Relaxed crystal structures

GdCuO2 (R-3m), relaxed in HSE06:
{"group": "R-3m", "cell": {"a": 3.613, "c": 17.095}, "sites": [["Gd", "3a", 0, 0, 0], ["Cu", "3b", 0, 0, 0.5], ["O", "6c", 0, 0, 0.3938]]}

SrCu2O4 (I41/a), relaxed in HSE06:
{"group": "I4_1/a", "origin": 2, "cell": {"a": 5.969, "c": 9.404}, "sites": [["Sr", "4b", 0, 0.25, 0.625], ["Cu", "8c", 0, 0, 0], ["O", "16f", 0.2586, 0.1079, 0.078]]}

SrCuAuO4 (C2/c), relaxed in HSE06:
{"group": "I2/a", "cell": {"a": 6.174, "b": 9.796, "c": 6.016, "beta": 88.69}, "sites": [["Sr", "4e", 0.25, 0.6247, 0], ["Cu", "4a", 0, 0, 0], ["Au", "4d", 0.25, 0.25, 0.25], ["O", "8f", 0.0975, 0.0721, 0.2591], ["O", "8f", 0.9742, 0.1665, 0.8615]]}

CaCu2O4 (Pbcm), relaxed in HSE06:
{"group": "Pbcm", "cell": {"a": 3.439, "b": 10.201, "c": 9.209}, "sites": [["Ca", "4d", 0.5844, 0.3422, 0.25], ["Cu", "8e", 0.1229, 0.1117, 0.0685], ["O", "4c", 0.41, 0.25, 0], ["O", "4d", 0.0957, 0.1848, 0.25], ["O", "8e", 0.1048, 0.4566, 0.1113]]}

Cu8PdO9 (C2/c), relaxed in HSE06:
{"group": "C2/c", "cell": {"a": 12.457, "b": 12.332, "c": 6.705, "beta": 129.57}, "sites": [["Pd", "4a", 0, 0, 0], ["Cu", "8f", 0.3368, -0.0012, 0.0003], ["Cu", "8f", -0.0006, 0.3317, -0.0016], ["Cu", "8f", 0.3336, 0.3357, -0.0005], ["Cu", "8f", 0.3297, 0.6686, -0.0027], ["O", "4e", 0, 0.088, 0.25], ["O", "4e", 0, 0.4108, 0.25], ["O", "4e", 0, 0.7495, 0.25], ["O", "8f", 0.3366, 0.0801, 0.2498], ["O", "8f", 0.327, 0.4127, 0.2452], ["O", "8f", 0.3333, 0.7461, 0.2514]]}

PbCu2O3 (Pmmn), relaxed in HSE06:
{"group": "Pmmn", "origin": 2, "cell": {"a": 11.266, "b": 3.896, "c": 4.742}, "sites": [["Pb", "2a", 0.25, 0.25, 0.636], ["Cu", "4f", 0.0871, 0.75, 0.9936], ["O", "4f", 0.0795, 0.25, 0.9328], ["O", "2b", 0.25, 0.75, 0.8881]]}

SrCu2O4 (Pbcm), relaxed in HSE06:
{"group": "Pbcm", "cell": {"a": 3.725, "b": 10.436, "c": 9.333}, "sites": [["Sr", "4d", 0.5679, 0.3404, 0.25], ["Cu", "8e", 0.105, 0.1103, 0.0685], ["O", "4c", 0.353, 0.25, 0], ["O", "4d", 0.0818, 0.1781, 0.25], ["O", "8e", 0.0897, 0.4565, 0.1091]]}

SrCu2O4 (I41/amd), relaxed in HSE06:
{"group": "I4_1/amd", "origin": 2, "cell": {"a": 5.375, "c": 13.521}, "sites": [["Sr", "4b", 0, 0.25, 0.375], ["Cu", "8e", 0, 0.25, -0.0067], ["O", "16f", 0.2248, 0, 0]]}

KLaCu4O8 (I-4m2), relaxed in HSE06:
{"group": "I-4m2", "cell": {"a": 5.376, "c": 14.223}, "sites": [["La", "2a", 0, 0, 0], ["K", "2c", 0, 0.5, 0.25], ["Cu", "4e", 0, 0, 0.3942], ["Cu", "4f", 0, 0.5, 0.8829], ["O", "16j", 0.2754, 0.2478, 0.1099]]}

SrEuCu4O8 (I-4m2), relaxed in HSE06:
{"group": "I-4m2", "cell": {"a": 5.359, "c": 12.847}, "sites": [["Sr", "2a", 0, 0, 0], ["Eu", "2c", 0, 0.5, 0.25], ["Cu", "4e", 0, 0, 0.3759], ["Cu", "4f", 0, 0.5, 0.6414], ["O", "16j", 0.2336, 0.2406, 0.6321]]}

SrCu2O4 (Fmmm), relaxed in HSE06:
{"group": "Fmmm", "cell": {"a": 5.279, "b": 11.17, "c": 6.683}, "sites": [["Sr", "4a", 0, 0, 0], ["Cu", "8c", 0, 0.25, 0.25], ["O", "16k", 0.25, 0.14, 0.25]]}

SrCu2O4 (P4/mnc), relaxed in HSE06:
{"group": "P4/mnc", "cell": {"a": 6.131, "c": 5.257}, "sites": [["Sr", "2a", 0, 0, 0], ["Cu", "4c", 0, 0.5, 0], ["O", "8g", 0.1425, 0.6425, 0.25]]}
